Relaxed point defects in GeSe2 (P21/c)

Each is one defect in a periodic cell, named by the atoms that it adds and removes. Nearby atoms may have rearranged, and its site needn't be the most stable one. Unless it was free, the lattice is the bulk crystal's, which may come from another functional.

One interstitial Co atom (CoGe32Se64, charge +3), relaxed in r2SCAN+rVV10:
97
Lattice="6.8346 0 11.8585 7.235 0 -11.8267 0 16.9374 0" pbc="T T T"
Se 7.661 11.107 -10.69
Ge 5.941 0.014 -9.457
Se 8.294 0.329 -9.363
Ge 5.878 10.876 -9.159
Ge 8.274 2.509 -8.43
Ge 8.308 8.458 -8.208
Se 5.97 8.829 -7.974
Se 5.664 12.579 -7.566
Se 4.835 16.235 -7.462
Se 9.622 10.241 -7.331
Se 8.762 6.489 -6.986
Se 6.474 2.765 -6.913
Se 7.724 14.319 -4.879
Se 4.165 14.068 -4.794
Se 11.219 14.073 -4.83
Se 5.765 10.449 -4.617
Se 9.018 0.818 -4.508
Se 5.291 6.629 -4.339
Se 8.241 4.625 -3.974
Se 11.903 3.044 -3.367
Ge 5.94 14.568 -3.352
Ge 6.095 8.558 -3.281
Ge 2.383 13.729 -3.259
Ge 9.419 13.814 -3.314
Ge 9.556 2.722 -3.185
Ge 2.654 2.652 -3
Se 5.026 3.13 -2.854
Ge 11.903 5.267 -2.579
Ge 11.746 11.133 -2.636
Ge 4.804 11.268 -2.579
Se 2.441 11.439 -2.588
Se 9.41 11.578 -2.513
Ge 8.212 0.095 -2.386
Ge 4.908 5.421 -2.314
Se 5.861 16.677 -2.29
Se 8.285 8.406 -2.16
Ge 8.419 5.955 -2.058
Se 13.061 12.825 -1.612
Se 6.033 12.999 -1.569
Se 12.205 9.13 -1.414
Se 9.415 15.212 -1.423
Se 2.33 15.054 -1.313
Se 4.991 9.153 -1.221
Se 8.755 1.989 -1.076
Se 1.612 1.93 -0.993
Se 3.056 6.025 -1.02
Se 10.281 5.412 -0.792
Se 6.521 6.02 -0.519
Co 7.019 8.472 0.031
Se 7.522 10.915 0.579
Se 3.764 11.537 0.859
Se 10.99 10.91 1.074
Se 5.285 14.952 1.144
Se 12.435 15.023 1.056
Se 9.049 7.791 1.283
Se 11.704 1.898 1.387
Se 4.62 1.728 1.482
Se 1.843 7.816 1.466
Se 8.005 3.945 1.635
Se 0.974 4.123 1.673
Ge 5.626 10.988 2.122
Se 5.761 8.539 2.226
Se 8.179 0.269 2.351
Ge 9.139 11.523 2.365
Ge 5.827 16.85 2.448
Se 4.63 5.362 2.561
Ge 9.231 5.676 2.647
Ge 2.141 11.678 2.646
Se 11.594 5.509 2.659
Ge 2.296 5.813 2.69
Se 9.013 13.818 2.886
Ge 11.385 14.293 3.054
Ge 11.655 3.221 3.334
Ge 7.952 8.39 3.344
Ge 4.491 14.22 3.256
Ge 8.097 2.376 3.419
Ge 4.617 3.129 3.371
Se 2.145 13.898 3.441
Se 5.809 12.318 4.039
Se 8.763 10.32 4.395
Se 5.031 16.126 4.573
Se 8.274 6.501 4.684
Se 6.309 2.622 4.941
Se 2.819 2.879 4.891
Se 9.869 2.877 4.865
Se 5.284 10.458 7.042
Se 7.567 14.19 6.986
Se 4.427 6.7 7.393
Se 9.196 0.706 7.526
Se 8.351 4.358 7.629
Se 8.079 8.116 8.031
Ge 5.741 8.488 8.261
Ge 5.76 14.443 8.497
Ge 8.165 6.069 9.216
Se 5.74 16.62 9.436
Ge 8.094 0 9.527
Se 6.384 5.854 10.753

One interstitial Co atom (CoGe32Se64, charge +1, atomic moments summing to 1.9 μB), loosely relaxed in r2SCAN+rVV10:
97
Lattice="6.8346 0 11.8585 7.235 0 -11.8267 0 16.9374 0" pbc="T T T"
Se 7.772 11.157 -10.579
Se 8.362 0.334 -9.575
Ge 6.004 16.908 -9.462
Ge 5.973 10.986 -9.045
Ge 8.281 2.46 -8.555
Ge 8.279 8.5 -8.188
Se 5.937 8.838 -8.014
Se 6.055 12.635 -7.37
Se 5.2 16.358 -7.291
Se 9.51 10.26 -7.159
Se 6.486 2.761 -7.068
Se 8.842 6.486 -7.037
Se 5.429 10.444 -4.72
Se 4.192 14.072 -4.65
Se 7.783 14.202 -4.702
Se 4.767 6.653 -4.602
Se 11.261 14.126 -4.642
Se 9.063 0.567 -4.489
Se 8.221 4.292 -4.398
Se 8.306 8.09 -3.734
Se 11.854 3.021 -3.561
Ge 5.958 8.454 -3.559
Ge 2.49 2.627 -3.405
Se 4.844 2.939 -3.446
Ge 9.522 2.594 -3.339
Ge 5.99 14.384 -3.17
Ge 9.479 13.716 -3.131
Ge 2.445 13.753 -3.083
Ge 4.838 5.199 -2.757
Ge 11.845 5.248 -2.769
Ge 8.319 5.945 -2.727
Ge 4.715 11.062 -2.539
Ge 11.807 11.086 -2.521
Se 9.467 11.47 -2.386
Se 2.39 11.523 -2.291
Ge 8.281 16.924 -2.309
Se 5.943 16.527 -2.143
Se 6.085 12.717 -1.507
Se 5.163 9.027 -1.386
Se 13.067 12.788 -1.425
Se 12.221 9.058 -1.346
Se 8.758 2.007 -1.172
Se 1.579 2.196 -1.237
Se 3.059 5.606 -1.17
Se 10.089 5.616 -1.22
Se 6.514 5.747 -1.2
Se 9.468 15.142 -1.249
Se 2.465 15.201 -1.198
Co 2.987 3.632 0.32
Se 4.657 1.774 1.21
Se 7.593 11.199 1.238
Se 4.009 11.33 1.224
Se 5.373 14.813 1.185
Se 11.708 1.766 1.296
Se 11.053 11.333 1.291
Se 12.373 14.899 1.252
Se 1.751 7.905 1.426
Se 8.92 7.901 1.402
Se 0.927 4.112 1.538
Se 8.091 4.174 1.462
Se 4.411 5.179 1.959
Se 8.145 0.392 2.106
Ge 5.832 16.834 2.288
Se 11.683 5.445 2.413
Ge 2.185 5.894 2.584
Ge 9.347 5.875 2.563
Ge 5.774 10.981 2.738
Ge 2.251 11.682 2.779
Ge 9.273 11.692 2.819
Ge 8.122 2.534 3.142
Ge 4.612 3.114 3.147
Ge 11.653 3.204 3.165
Ge 4.559 14.289 3.364
Ge 11.588 14.322 3.42
Se 2.219 13.924 3.532
Ge 8.079 8.466 3.564
Se 9.254 13.924 3.606
Se 5.735 8.81 3.695
Se 5.826 12.597 4.458
Se 5.022 16.347 4.472
Se 6.342 2.776 4.691
Se 9.879 2.793 4.681
Se 2.863 2.875 4.708
Se 8.557 6.459 4.721
Se 9.244 10.231 4.672
Se 4.689 6.718 7.217
Se 5.41 10.487 7.165
Se 7.579 14.249 7.213
Se 8.836 0.567 7.408
Se 8.113 4.357 7.373
Se 8.196 8.095 8.241
Ge 5.849 8.486 8.339
Ge 5.771 14.44 8.727
Ge 8.1 5.915 9.137
Ge 8.08 0.015 9.61
Se 5.739 16.581 9.775
Se 6.303 5.685 10.648

One interstitial Co atom (CoGe32Se64, charge -1, atomic moments summing to 1.9 μB), loosely relaxed in r2SCAN+rVV10:
97
Lattice="6.8346 0 11.8585 7.235 0 -11.8267 0 16.9374 0" pbc="T T T"
Se 7.799 11.223 -10.698
Ge 6.307 16.759 -9.816
Ge 5.977 10.988 -9.206
Ge 8.606 2.356 -8.316
Ge 8.285 8.47 -8.282
Se 5.932 8.822 -8.244
Se 6.036 12.596 -7.499
Se 5.591 16.336 -7.531
Se 9.426 10.265 -7.204
Se 8.789 6.516 -7.079
Se 6.622 2.778 -6.918
Se 4.108 14.092 -4.814
Se 7.664 14.214 -4.781
Se 5.535 10.431 -4.747
Se 11.124 14.072 -4.728
Se 4.87 6.64 -4.563
Se 9.05 0.626 -4.471
Se 8.216 4.337 -4.265
Se 8.355 8.11 -3.574
Ge 6.005 8.465 -3.519
Se 4.838 2.984 -3.36
Se 11.856 2.966 -3.32
Ge 2.345 13.725 -3.253
Ge 5.849 14.42 -3.278
Ge 2.488 2.616 -3.243
Ge 9.504 2.608 -3.242
Ge 9.345 13.712 -3.204
Ge 4.815 5.246 -2.659
Ge 11.842 5.232 -2.656
Ge 11.681 11.05 -2.657
Ge 8.309 5.963 -2.568
Ge 4.656 11.077 -2.63
Se 2.318 11.447 -2.548
Se 9.341 11.461 -2.468
Ge 8.153 0.003 -2.349
Se 5.802 16.579 -2.286
Se 12.998 12.719 -1.597
Se 5.897 12.81 -1.559
Se 5.108 9.088 -1.402
Se 12.131 9.055 -1.44
Se 2.14 14.983 -1.253
Se 9.282 15.111 -1.308
Se 8.652 1.962 -1.118
Se 1.532 2.063 -1.076
Se 3.034 5.632 -1.145
Se 10.096 5.609 -1.089
Se 6.486 5.774 -1.07
Se 12.164 14.825 1.048
Se 12.052 1.829 1.238
Se 7.606 11.292 1.168
Se 11.017 11.344 1.174
Se 4.003 11.392 1.204
Se 5.14 15.063 1.165
Co 2.044 1.887 1.28
Se 1.309 16.588 1.341
Se 4.445 2.038 1.43
Se 1.97 7.94 1.423
Se 9.054 7.877 1.447
Se 8.16 4.181 1.59
Se 1.157 4.181 1.678
Se 7.97 0.4 2.103
Ge 5.616 0.117 2.36
Se 11.791 5.362 2.513
Se 4.811 5.596 2.527
Ge 2.448 5.918 2.612
Ge 9.477 5.857 2.655
Ge 5.804 11.067 2.68
Ge 2.22 11.684 2.75
Ge 9.295 11.764 2.754
Ge 8.194 2.488 3.225
Ge 11.893 3.083 3.237
Ge 4.455 14.385 3.34
Ge 11.647 14.355 3.291
Ge 4.692 3.407 3.418
Ge 8.154 8.505 3.561
Se 5.799 8.887 3.629
Se 2.154 13.88 3.609
Se 9.299 13.981 3.581
Se 5.845 12.721 4.357
Se 4.884 16.396 4.536
Se 9.273 10.327 4.628
Se 10.04 2.612 4.66
Se 6.459 2.705 4.813
Se 8.631 6.529 4.785
Se 3.006 3.367 5.043
Se 5.254 10.394 7.029
Se 7.468 14.244 7.052
Se 4.603 6.597 7.244
Se 8.828 0.568 7.524
Se 8.11 4.331 7.471
Se 8.111 8.092 8.171
Ge 5.758 8.43 8.253
Ge 5.678 14.413 8.588
Ge 8.109 5.943 9.184
Se 5.571 16.552 9.62
Ge 7.932 16.91 9.673
Se 6.318 5.722 10.717

One interstitial Co atom (CoGe32Se64, atomic moments summing to 1 μB), relaxed in r2SCAN+rVV10:
97
Lattice="6.8346 0 11.8585 7.235 0 -11.8267 0 16.9374 0" pbc="T T T"
Se 7.793 11.197 -10.678
Ge 6.285 16.77 -9.734
Ge 5.97 10.962 -9.186
Ge 8.586 2.594 -8.481
Ge 8.288 8.49 -8.247
Se 5.933 8.793 -8.213
Se 6.017 12.574 -7.481
Se 5.491 16.309 -7.5
Se 9.415 10.286 -7.167
Se 6.674 2.624 -7.095
Se 8.824 6.513 -7.076
Se 4.085 14.107 -4.756
Se 7.653 14.219 -4.771
Se 5.508 10.427 -4.742
Se 11.12 14.061 -4.736
Se 4.867 6.623 -4.556
Se 9.034 0.602 -4.47
Se 8.181 4.31 -4.286
Se 8.349 8.106 -3.604
Ge 5.999 8.462 -3.518
Se 11.841 2.975 -3.402
Ge 9.492 2.598 -3.26
Ge 2.503 2.619 -3.179
Se 4.845 2.966 -3.246
Ge 2.328 13.72 -3.204
Ge 9.343 13.705 -3.205
Ge 5.854 14.418 -3.247
Ge 11.842 5.233 -2.699
Ge 11.671 11.041 -2.66
Ge 4.821 5.262 -2.632
Ge 8.299 5.958 -2.603
Ge 4.664 11.074 -2.612
Se 2.322 11.458 -2.485
Se 9.333 11.454 -2.471
Ge 8.17 16.93 -2.332
Se 5.818 16.574 -2.247
Se 12.986 12.708 -1.588
Se 12.125 9.04 -1.456
Se 5.92 12.796 -1.543
Se 5.123 9.084 -1.39
Se 9.312 15.102 -1.304
Se 2.182 15.01 -1.221
Se 1.427 2.045 -1.065
Se 8.674 1.965 -1.121
Se 10.093 5.591 -1.135
Se 3.042 5.687 -1.132
Se 6.505 5.79 -1.065
Se 12.295 14.805 1.071
Se 5.13 15.052 1.138
Se 11.993 1.771 1.199
Se 7.597 11.238 1.168
Se 11.028 11.314 1.176
Se 4.001 11.379 1.215
Co 1.957 2.032 1.268
Se 4.419 2.038 1.384
Se 9.051 7.865 1.46
Se 2.004 8.005 1.451
Se 8.184 4.175 1.575
Se 1.204 4.327 1.562
Se 1.353 16.756 1.625
Se 7.944 0.414 2.075
Ge 5.593 0.103 2.327
Se 11.809 5.368 2.504
Se 4.872 5.604 2.567
Ge 2.531 6.009 2.622
Ge 9.482 5.854 2.662
Ge 5.8 11.055 2.692
Ge 9.291 11.737 2.738
Ge 2.217 11.676 2.761
Ge 11.829 3.077 3.147
Ge 8.203 2.488 3.209
Ge 11.64 14.317 3.282
Ge 4.449 14.374 3.319
Ge 4.728 3.383 3.359
Se 9.291 13.972 3.515
Ge 8.158 8.497 3.582
Se 2.144 13.884 3.588
Se 5.803 8.886 3.672
Se 5.854 12.735 4.348
Se 4.866 16.402 4.502
Se 9.284 10.322 4.63
Se 10.051 2.596 4.657
Se 6.466 2.711 4.8
Se 8.652 6.514 4.794
Se 2.994 3.175 4.952
Se 5.257 10.412 7.024
Se 7.474 14.253 7.085
Se 4.613 6.608 7.213
Se 8.142 4.309 7.509
Se 8.842 0.588 7.564
Se 8.112 8.095 8.149
Ge 5.758 8.44 8.235
Ge 5.658 14.394 8.596
Ge 8.118 5.963 9.19
Se 5.556 16.538 9.627
Ge 7.908 16.879 9.669
Se 6.304 5.73 10.69

One interstitial Co atom (CoGe32Se64, charge +2, atomic moments summing to 2.8 μB), loosely relaxed in r2SCAN+rVV10:
97
Lattice="6.8346 0 11.8585 7.235 0 -11.8267 0 16.9374 0" pbc="T T T"
Se 7.766 11.143 -10.611
Se 8.349 0.336 -9.501
Ge 5.979 16.919 -9.426
Ge 5.964 10.996 -9.074
Ge 8.282 2.446 -8.483
Ge 8.275 8.52 -8.201
Se 5.934 8.849 -8.038
Se 6.058 12.639 -7.39
Se 5.155 16.358 -7.271
Se 9.522 10.276 -7.193
Se 8.865 6.498 -7.059
Se 6.471 2.806 -7.042
Se 5.413 10.431 -4.744
Se 4.186 14.071 -4.665
Se 11.258 14.129 -4.676
Se 7.779 14.228 -4.729
Se 4.767 6.635 -4.579
Se 9.049 0.593 -4.505
Se 8.217 4.322 -4.378
Se 8.314 8.113 -3.754
Se 11.853 3.035 -3.565
Ge 5.963 8.46 -3.563
Ge 2.518 2.636 -3.428
Se 4.875 2.917 -3.364
Ge 9.518 2.61 -3.341
Ge 9.475 13.729 -3.162
Ge 5.989 14.392 -3.194
Ge 2.443 13.754 -3.097
Ge 11.866 5.255 -2.762
Ge 4.898 5.195 -2.736
Ge 8.345 5.983 -2.718
Ge 4.713 11.068 -2.563
Ge 11.814 11.104 -2.533
Se 9.472 11.48 -2.425
Se 2.39 11.533 -2.296
Ge 8.279 16.935 -2.325
Se 5.943 16.526 -2.145
Se 6.098 12.717 -1.541
Se 5.175 9.044 -1.393
Se 13.059 12.817 -1.435
Se 1.524 2.181 -1.285
Se 12.213 9.086 -1.335
Se 9.483 15.158 -1.28
Se 8.757 2.017 -1.178
Se 10.116 5.653 -1.217
Se 6.545 5.788 -1.176
Se 2.455 15.212 -1.211
Se 3.103 5.636 -1.14
Co 3.001 3.539 0.275
Se 5.354 14.806 1.146
Se 7.59 11.212 1.21
Se 4.006 11.365 1.186
Se 4.471 1.733 1.29
Se 11.717 1.787 1.309
Se 11.044 11.348 1.267
Se 12.369 14.926 1.257
Se 1.762 7.922 1.412
Se 8.922 7.925 1.394
Se 8.107 4.19 1.455
Se 0.97 4.107 1.578
Se 8.113 0.455 2.017
Se 4.457 5.184 1.989
Ge 5.86 16.781 2.277
Se 11.675 5.469 2.451
Ge 2.237 5.935 2.578
Ge 9.339 5.908 2.565
Ge 5.767 11.003 2.701
Ge 2.241 11.69 2.739
Ge 9.265 11.699 2.799
Ge 8.11 2.567 3.14
Ge 4.579 3.115 3.206
Ge 11.639 3.222 3.177
Ge 4.518 14.288 3.332
Ge 11.574 14.323 3.418
Ge 8.064 8.497 3.548
Se 2.181 13.935 3.492
Se 9.243 13.925 3.596
Se 5.72 8.842 3.678
Se 5.805 12.618 4.427
Se 5.012 16.355 4.438
Se 6.337 2.763 4.703
Se 9.866 2.771 4.684
Se 8.533 6.491 4.714
Se 9.238 10.249 4.658
Se 2.844 2.93 4.783
Se 4.754 6.729 7.232
Se 5.457 10.491 7.17
Se 7.583 14.271 7.198
Se 8.861 0.577 7.383
Se 8.178 4.397 7.372
Se 8.236 8.101 8.327
Ge 5.883 8.505 8.372
Ge 5.758 14.444 8.699
Ge 8.109 5.912 9.175
Ge 8.062 16.918 9.555
Se 5.723 16.598 9.731
Se 6.32 5.66 10.676
